Relaxed structures from a DFT study of Si on As's site at the As core of the 90° Shockley partial in GaAs (F-43m)

They can include metastable forms and reference structures, such as a clean host or a free molecule. Learned potentials proposed many of the starting structures, and made any amorphous part.

The defect in the dipole's cell (As287Ga288Si, charge -1), relaxed in r2SCAN:
576
Lattice="19.6274 -19.6999 0.0151 21.968 19.6999 -0.0305 0 0 16.0337" pbc="T T T"
As 20.429 -16.825 0.01
Ga 22.721 -15.997 0.01
As 15.679 -13.528 0.01
As 22.623 -13.539 0.007
Ga 18.001 -12.707 0.011
As 10.981 -10.248 0.022
As 17.97 -10.247 0.008
Ga 20.29 -9.432 0.006
As 20.325 -6.973 0.006
As 27.202 -6.992 0
Ga 22.643 -6.15 0.002
Ga 29.507 -6.204 0.019
Ga 8.589 -6.117 0.017
Ga 15.703 -6.136 0
As 8.501 -3.659 0.017
As 22.766 -3.691 0.001
As 29.563 -3.746 0.012
Ga 3.805 -2.868 0.016
Ga 18.192 -2.864 0
Ga 25.086 -2.861 -0.007
As 18.536 -0.422 0
Ga 1.103 0.415 0.022
As 35.444 2.829 0.004
As 21.144 2.874 -0.002
As 14.36 2.999 -0.01
Ga 23.476 3.717 -0.011
Ga 37.756 3.714 -0.012
Ga 16.642 3.754 0.001
As 30.6 6.109 0.031
As 16.715 6.187 0.006
As 23.575 6.158 0.009
Ga 19.011 7.002 0.01
Ga 25.898 6.986 -0.001
Ga 32.935 6.963 0
As 12.134 9.408 -0.013
As 19.033 9.446 -0.007
As 25.951 9.444 0.009
Ga 14.433 10.199 0.027
Ga 28.265 10.256 0.006
As 21.274 12.707 -0.018
As 28.244 12.724 -0.005
Ga 16.695 13.457 -0.006
Ga 23.575 13.534 0
As 23.47 15.995 -0.022
Ga 18.851 16.797 -0.019
As 3.444 -0.415 0.078
Ga 7.907 0.397 0.057
Ga 30.584 3.624 0.084
Ga 21.359 10.238 0.061
As 14.407 12.64 0.068
Ga 31.874 -3.018 0.215
Ga 13.889 0.618 0.269
As 32.429 -0.627 0.724
Ga 11.644 0.606 1.302
As 34.722 -0.617 1.742
Ga 12.175 -6.048 1.943
As 12.24 -3.567 1.852
As 28.791 -0.475 1.948
Ga 24.329 0.433 1.933
As 10.969 2.928 1.894
Ga 8.704 7.007 1.944
As 16.981 -16.814 2.011
Ga 19.286 -15.984 2.015
As 19.17 -13.531 2.012
As 26.045 -13.507 1.988
Ga 14.47 -12.74 2.016
Ga 21.476 -12.714 2.009
As 14.467 -10.258 2.009
As 21.44 -10.259 2.007
As 28.306 -10.261 1.988
Ga 30.616 -9.513 2.001
Ga 9.812 -9.388 2.03
Ga 16.802 -9.429 2.014
Ga 23.742 -9.433 2.007
As 30.607 -7.084 2.008
As 16.841 -6.962 2.019
As 23.77 -6.981 2.005
As 9.826 -6.895 2.017
Ga 26.075 -6.175 2.001
Ga 19.178 -6.149 2.012
As 5.025 -3.668 2.026
As 19.308 -3.689 2.016
As 26.168 -3.718 1.998
Ga 35.108 -3.038 2.008
Ga 21.645 -2.853 2.001
Ga 28.472 -2.932 2.013
Ga 14.683 -2.807 1.978
As 21.974 -0.407 1.984
Ga 17.5 0.413 2.031
Ga 39.27 0.432 1.971
As 4.236 2.872 1.999
As 17.716 2.866 2.004
As 24.636 2.876 1.987
Ga 34.153 3.578 2.008
Ga 20.016 3.709 2.003
Ga 27.005 3.68 1.997
Ga 6.491 3.751 1.96
Ga 13.212 3.818 1.968
As 20.144 6.15 2.002
As 27.081 6.146 2
As 34.1 6.078 1.995
As 13.271 6.236 2.001
Ga 29.427 6.949 2.04
Ga 15.577 6.983 2.01
Ga 22.436 7.069 2.002
As 15.586 9.419 2.026
Si 22.473 9.445 2.001
As 29.461 9.435 2.014
Ga 17.885 10.227 2.007
Ga 24.711 10.242 2
As 17.839 12.681 2.007
As 24.768 12.72 1.996
Ga 20.13 13.514 1.995
Ga 27.067 13.569 2.001
As 20.003 15.973 1.984
Ga 22.283 16.813 1.98
As 21.954 19.273 1.985
Ga 32.894 -6.308 2.115
Ga 7.342 -2.791 2.064
As 15.211 -0.4 2.06
Ga 4.646 0.422 2.065
As 31.707 2.774 2.137
As 32.856 -3.875 2.239
As 7.03 -0.337 2.202
Ga 31.035 0.399 2.453
As 11.755 -0.361 3.633
Ga 11.188 -2.749 3.913
As 38.073 -0.429 3.914
Ga 27.647 0.409 3.903
Ga 35.692 0.417 3.88
Ga 9.858 3.799 3.923
As 9.846 6.23 3.941
Ga 21.347 10.224 3.939
As 20.438 -16.823 4.018
Ga 22.73 -15.995 4.021
As 15.676 -13.54 4.015
As 22.618 -13.544 4.014
Ga 17.999 -12.716 4.014
Ga 24.91 -12.723 4.007
As 10.982 -10.258 4.027
As 17.972 -10.257 4.013
As 24.865 -10.276 4.007
Ga 27.161 -9.481 3.997
Ga 13.303 -9.384 4.005
Ga 20.291 -9.439 4.011
As 20.329 -6.981 4.01
As 27.159 -7.047 4.005
As 13.324 -6.895 3.983
Ga 29.469 -6.337 4.011
Ga 22.642 -6.152 4.007
Ga 15.68 -6.106 4.021
Ga 8.666 -6.001 4.028
As 29.461 -3.921 4.001
As 36.238 -3.771 4.031
As 22.762 -3.697 4.003
As 15.779 -3.64 4.029
As 8.698 -3.492 4.031
Ga 3.779 -2.88 4.017
Ga 25.077 -2.874 3.998
Ga 18.162 -2.844 4.018
As 3.44 -0.423 4.017
As 25.349 -0.422 3.973
Ga 1.124 0.42 3.994
Ga 14.054 0.397 4.046
Ga 20.875 0.428 4.023
As 28.148 2.832 4.024
As 14.286 2.869 3.956
As 21.157 2.875 4.001
As 35.415 2.86 3.996
As 7.573 2.997 3.99
Ga 16.581 3.687 4
Ga 23.49 3.713 4
Ga 37.753 3.702 3.978
As 16.686 6.14 4.011
As 23.591 6.161 3.988
Ga 32.937 6.949 4.008
Ga 12.137 7.014 4.002
Ga 18.987 6.972 3.992
Ga 25.913 7 4.003
As 12.129 9.441 4.009
As 19.021 9.422 4.015
As 25.973 9.467 3.987
Ga 14.441 10.189 4.036
Ga 28.293 10.296 4.015
As 21.264 12.694 4.007
As 28.304 12.784 3.998
Ga 16.695 13.475 4.016
Ga 23.563 13.522 3.984
As 23.453 15.982 3.986
Ga 18.853 16.817 3.979
As 18.526 -0.404 4.075
Ga 30.567 3.616 4.132
As 30.594 6.101 4.072
As 14.425 12.62 4.078
Ga 31.671 -3.046 4.242
Ga 8.068 0.607 4.288
As 31.155 -0.641 4.77
Ga 10.307 0.598 5.326
As 28.852 -0.623 5.762
As 34.776 -0.48 5.927
Ga 39.248 0.42 5.928
As 10.94 2.921 5.905
As 16.958 -16.823 6.016
Ga 19.271 -15.996 6.02
As 19.16 -13.539 6.022
As 26.043 -13.505 6.025
Ga 14.508 -12.698 6.019
Ga 21.469 -12.723 6.02
As 21.431 -10.267 6.018
As 28.308 -10.263 6.001
As 14.486 -10.231 6.006
Ga 30.61 -9.488 6.029
Ga 9.818 -9.392 6.033
Ga 16.817 -9.42 6.015
Ga 23.733 -9.444 6.01
As 30.604 -7.057 6.038
As 16.856 -6.961 6.01
As 23.756 -6.994 6.013
As 9.827 -6.9 6.028
Ga 26.061 -6.205 6.01
Ga 12.173 -6.05 6.008
Ga 19.189 -6.149 6.013
As 26.128 -3.759 6.011
As 4.996 -3.703 6.013
As 19.319 -3.694 6.009
As 12.228 -3.563 6.005
Ga 28.427 -3.028 5.985
Ga 21.655 -2.86 6.01
Ga 35.081 -2.946 6.017
Ga 7.301 -2.814 6.013
As 21.99 -0.416 6.018
Ga 24.309 0.439 6
As 4.232 2.876 6.013
As 17.699 2.868 6.01
As 24.623 2.879 6.01
Ga 13.232 3.712 5.97
Ga 20.017 3.697 6.001
Ga 26.976 3.703 6.002
Ga 34.234 3.694 6.038
Ga 6.497 3.754 6.019
As 13.257 6.161 5.991
As 20.127 6.153 6.002
As 27.076 6.162 6.011
As 34.154 6.156 6.011
Ga 8.709 6.998 5.962
Ga 15.556 6.957 6.015
Ga 22.443 6.986 5.992
Ga 29.417 6.975 6.05
As 15.57 9.399 6.042
As 22.457 9.442 6.001
As 29.462 9.451 6.024
Ga 17.868 10.213 6.005
Ga 24.777 10.244 5.992
As 17.841 12.663 6.011
As 24.746 12.709 5.993
Ga 20.12 13.529 5.995
Ga 27.058 13.54 5.993
As 20.001 15.989 5.992
Ga 22.286 16.822 5.987
As 21.972 19.285 5.964
Ga 32.902 -6.295 6.091
Ga 14.64 -2.778 6.056
As 6.747 -0.402 6.094
Ga 4.466 0.411 6.055
Ga 17.328 0.425 6.07
As 32.868 -3.86 6.172
As 14.933 -0.329 6.197
As 31.909 2.825 6.151
Ga 32.551 0.444 6.459
As 10.197 -0.388 7.636
Ga 10.812 -2.775 7.912
As 25.51 -0.424 7.94
Ga 27.901 0.418 7.898
Ga 35.928 0.393 7.883
Ga 9.872 3.768 7.925
As 20.429 -16.825 8.027
Ga 22.721 -15.998 8.027
As 15.68 -13.528 8.027
As 22.622 -13.54 8.024
Ga 18.002 -12.707 8.028
Ga 24.905 -12.681 8.016
As 10.985 -10.249 8.04
As 17.971 -10.247 8.025
As 24.877 -10.237 8.016
Ga 13.316 -9.412 8.015
Ga 20.29 -9.432 8.022
Ga 27.182 -9.441 8.004
As 20.326 -6.973 8.023
As 27.202 -6.993 8.016
As 13.356 -6.939 7.99
Ga 22.643 -6.151 8.019
Ga 29.506 -6.204 8.035
Ga 8.591 -6.117 8.033
Ga 15.704 -6.136 8.017
As 36.227 -3.796 8.005
As 8.501 -3.66 8.033
As 15.833 -3.68 8.011
As 22.766 -3.692 8.018
As 29.563 -3.746 8.029
Ga 3.805 -2.87 8.03
Ga 18.193 -2.863 8.017
Ga 25.087 -2.864 8.011
As 18.537 -0.42 8.017
As 38.222 -0.434 7.966
Ga 1.102 0.414 8.038
Ga 20.858 0.428 8
As 35.445 2.829 8.02
As 7.628 2.877 7.999
As 21.144 2.875 8.011
As 28.187 2.857 7.982
As 14.361 3 8.007
Ga 23.476 3.713 8.009
Ga 37.757 3.714 8.004
Ga 16.644 3.753 8.015
As 30.603 6.107 8.047
As 9.84 6.202 7.961
As 16.714 6.187 8.021
As 23.582 6.165 8.01
Ga 12.139 6.976 7.992
Ga 19.01 6.993 8.009
Ga 25.911 6.978 8.017
Ga 32.938 6.962 8.017
As 12.129 9.407 8.005
As 19.024 9.439 8.018
As 25.945 9.438 8.012
Ga 14.427 10.2 8.043
Ga 21.328 10.257 8.007
Ga 28.269 10.258 8.026
As 21.278 12.716 8.005
As 28.243 12.724 8.009
Ga 16.69 13.46 8.006
Ga 23.582 13.535 7.999
As 23.469 15.995 7.994
Ga 18.848 16.8 7.997
As 3.443 -0.417 8.094
Ga 7.906 0.395 8.074
Ga 30.587 3.622 8.102
As 14.404 12.641 8.085
Ga 31.873 -3.018 8.231
Ga 13.89 0.619 8.285
As 32.428 -0.627 8.74
Ga 11.645 0.607 9.318
As 34.721 -0.616 9.758
As 12.241 -3.566 9.868
Ga 24.331 0.429 9.949
As 10.97 2.929 9.911
As 16.981 -16.813 10.028
Ga 19.286 -15.983 10.032
As 19.17 -13.531 10.029
As 26.044 -13.508 10.005
Ga 14.472 -12.74 10.033
Ga 21.476 -12.714 10.026
As 14.47 -10.258 10.026
As 21.44 -10.259 10.024
As 28.302 -10.261 10.005
Ga 30.612 -9.513 10.018
Ga 9.816 -9.387 10.046
Ga 16.804 -9.429 10.031
Ga 23.742 -9.434 10.023
As 30.605 -7.084 10.025
As 16.842 -6.961 10.036
As 23.77 -6.982 10.022
As 9.828 -6.895 10.033
Ga 26.076 -6.178 10.018
Ga 19.179 -6.149 10.029
Ga 12.177 -6.048 9.96
As 5.02 -3.672 10.043
As 19.308 -3.689 10.033
As 26.169 -3.721 10.015
Ga 35.106 -3.037 10.025
Ga 21.646 -2.854 10.018
Ga 28.472 -2.934 10.03
Ga 14.685 -2.806 9.995
As 28.792 -0.477 9.966
As 21.975 -0.407 10.001
Ga 17.504 0.416 10.048
Ga 39.27 0.433 9.988
As 4.235 2.87 10.016
As 17.719 2.872 10.021
As 24.639 2.874 10.003
Ga 34.155 3.577 10.025
Ga 20.023 3.704 10.02
Ga 27.01 3.673 10.014
Ga 6.49 3.75 9.977
Ga 13.213 3.818 9.985
As 27.089 6.14 10.016
As 34.103 6.078 10.012
As 13.271 6.237 10.018
As 20.13 6.157 10.019
Ga 8.702 7.007 9.961
Ga 15.578 6.983 10.026
Ga 22.441 6.988 10.019
As 15.581 9.419 10.042
As 22.471 9.445 10.018
As 29.463 9.433 10.031
Ga 17.874 10.235 10.024
Ga 24.787 10.266 10.018
As 17.832 12.685 10.023
As 24.757 12.729 10.012
Ga 20.12 13.518 10.013
Ga 27.074 13.565 10.018
As 20.001 15.975 10
Ga 22.282 16.812 9.997
As 21.954 19.272 10.002
Ga 32.891 -6.306 10.131
Ga 7.341 -2.795 10.081
As 15.213 -0.397 10.076
Ga 4.644 0.42 10.082
Ga 29.435 6.946 10.057
As 7.028 -0.34 10.219
As 31.71 2.773 10.155
As 32.854 -3.874 10.256
Ga 31.035 0.397 10.471
As 11.756 -0.361 11.649
Ga 11.189 -2.749 11.929
As 38.072 -0.427 11.93
Ga 27.648 0.406 11.92
Ga 35.691 0.417 11.897
Ga 9.857 3.798 11.94
As 20.438 -16.824 12.035
Ga 22.73 -15.996 12.038
As 15.677 -13.54 12.032
As 22.617 -13.545 12.031
Ga 18 -12.716 12.031
Ga 24.909 -12.724 12.024
As 10.985 -10.259 12.042
As 17.973 -10.257 12.03
As 24.864 -10.277 12.025
Ga 27.16 -9.482 12.015
Ga 13.306 -9.384 12.021
Ga 20.292 -9.439 12.028
As 20.329 -6.982 12.027
As 27.159 -7.048 12.023
As 13.325 -6.895 12
Ga 29.468 -6.337 12.029
Ga 22.642 -6.153 12.024
Ga 15.681 -6.105 12.037
Ga 8.669 -6.002 12.044
As 29.461 -3.921 12.018
As 36.236 -3.769 12.048
As 22.762 -3.698 12.019
As 15.78 -3.639 12.046
As 8.697 -3.493 12.048
Ga 3.78 -2.882 12.037
Ga 25.077 -2.877 12.014
Ga 18.163 -2.844 12.034
As 3.44 -0.424 12.034
As 25.35 -0.425 11.989
Ga 1.123 0.419 12.012
Ga 20.876 0.427 12.04
As 28.151 2.829 12.041
As 14.287 2.87 11.973
As 21.157 2.876 12.021
As 35.415 2.86 12.013
As 7.573 2.996 12.006
Ga 16.583 3.686 12.019
Ga 23.49 3.708 12.013
Ga 37.754 3.702 11.995
As 16.684 6.14 12.029
As 9.845 6.23 11.957
As 23.596 6.166 12.02
Ga 32.94 6.948 12.025
Ga 12.137 7.014 12.019
Ga 18.987 6.963 12.027
Ga 25.926 6.989 12.019
As 12.125 9.441 12.025
As 19.012 9.415 12.025
As 25.969 9.458 12.02
Ga 21.316 10.243 12.027
Ga 28.298 10.299 12.027
As 21.269 12.703 12.018
As 28.303 12.785 12.017
Ga 16.691 13.477 12.037
Ga 23.571 13.524 12.018
As 23.452 15.982 12.005
Ga 18.851 16.819 11.997
As 18.527 -0.403 12.092
Ga 14.055 0.398 12.063
Ga 30.57 3.614 12.149
As 30.598 6.1 12.09
Ga 14.436 10.19 12.054
As 14.422 12.62 12.094
Ga 31.671 -3.046 12.26
Ga 8.068 0.605 12.305
As 31.155 -0.641 12.788
Ga 10.307 0.598 13.342
As 28.852 -0.623 13.78
As 34.776 -0.48 13.944
Ga 39.248 0.42 13.945
As 10.94 2.921 13.921
As 16.958 -16.823 14.033
Ga 19.271 -15.996 14.037
As 19.16 -13.54 14.039
As 26.043 -13.505 14.042
Ga 14.508 -12.698 14.036
Ga 21.469 -12.723 14.037
As 21.431 -10.267 14.035
As 28.308 -10.263 14.019
As 14.486 -10.231 14.023
Ga 30.61 -9.488 14.047
Ga 9.818 -9.392 14.045
Ga 16.817 -9.42 14.032
Ga 23.733 -9.444 14.027
As 16.856 -6.961 14.027
As 23.756 -6.994 14.03
As 9.828 -6.9 14.045
Ga 26.061 -6.205 14.028
Ga 19.189 -6.149 14.03
Ga 12.173 -6.05 14.024
As 26.128 -3.759 14.028
As 4.996 -3.703 14.033
As 19.319 -3.694 14.025
As 12.228 -3.563 14.022
Ga 28.427 -3.028 14.003
Ga 21.655 -2.86 14.026
Ga 35.081 -2.946 14.036
Ga 7.301 -2.814 14.031
As 21.99 -0.415 14.034
Ga 24.309 0.439 14.012
As 4.232 2.876 14.03
As 17.699 2.868 14.029
As 24.623 2.879 14.023
Ga 13.231 3.711 13.987
Ga 20.017 3.697 14.024
Ga 26.976 3.703 14.017
Ga 6.497 3.754 14.035
As 13.257 6.16 14.007
As 20.127 6.153 14.031
As 27.076 6.162 14.032
As 34.154 6.156 14.029
Ga 8.709 6.998 13.979
Ga 15.557 6.957 14.036
Ga 22.444 6.986 14.031
As 22.457 9.442 14.029
As 29.462 9.452 14.037
Ga 17.868 10.214 14.034
Ga 24.777 10.244 14.032
As 17.84 12.664 14.026
As 24.746 12.709 14.022
Ga 20.121 13.528 14.025
Ga 27.058 13.54 14.017
As 20.002 15.989 14.003
Ga 22.286 16.823 14.009
As 21.972 19.285 13.982
As 30.605 -7.057 14.056
Ga 32.902 -6.295 14.11
Ga 14.64 -2.778 14.073
As 6.747 -0.402 14.111
Ga 4.467 0.412 14.072
Ga 17.328 0.425 14.089
Ga 34.234 3.694 14.055
Ga 29.417 6.975 14.064
As 15.57 9.399 14.052
As 32.868 -3.86 14.189
As 14.933 -0.329 14.214
As 31.908 2.825 14.169
Ga 32.551 0.443 14.477
As 10.197 -0.388 15.652
Ga 10.811 -2.775 15.929
Ga 27.899 0.421 15.915
Ga 35.929 0.392 15.9
Ga 9.872 3.768 15.941
Ga 24.905 -12.681 16.033
As 24.878 -10.237 16.033
Ga 13.313 -9.412 16.031
Ga 27.183 -9.44 16.022
As 13.355 -6.94 16.007
As 36.229 -3.798 16.022
As 15.832 -3.681 16.028
As 25.508 -0.421 15.956
As 38.223 -0.436 15.983
Ga 20.857 0.429 16.017
As 7.628 2.878 16.015
As 28.184 2.86 16
As 9.841 6.202 15.978
Ga 12.139 6.976 16.009
